Relaxed surfaces of In4Se3 (Pnnm)

Miller indices refer to the conventional cell with roughly a = 15.6 Å, b = 12.4 Å, c = 4.1 Å. A slab's termination, or an adsorbate's site, needn't be the most stable one. Unless it was free, the lattice is the bulk crystal's, which may come from another functional.

A (100) slab (16 In and 12 Se atoms), relaxed in r2SCAN:
28
Lattice="4.1087 0 0 0 12.4747 0 0 0 32.2792" pbc="T T F"
Se 2.054 4.332 7.296
In 2.054 1.476 7.524
In 0 4.495 8.929
Se 0 1.874 9.838
In 0 5.76 11.402
In 2.054 1.838 11.665
Se 0 10.546 11.729
Se 2.054 4.35 12.589
In 0 8.173 12.873
In 2.054 11.817 12.972
Se 2.054 8.086 14.618
Se 0 1.916 15.104
In 0 4.836 15.085
In 2.054 10.7 15.516
In 2.054 1.774 16.763
In 0 7.639 17.194
Se 0 10.559 17.175
Se 2.054 4.389 17.662
In 2.054 0.658 19.307
In 0 4.302 19.406
Se 2.054 8.124 19.69
Se 0 1.929 20.551
In 2.054 10.637 20.615
In 0 6.714 20.877
Se 0 10.6 22.441
In 0 7.98 23.35
In 2.054 10.999 24.756
Se 2.054 8.142 24.983
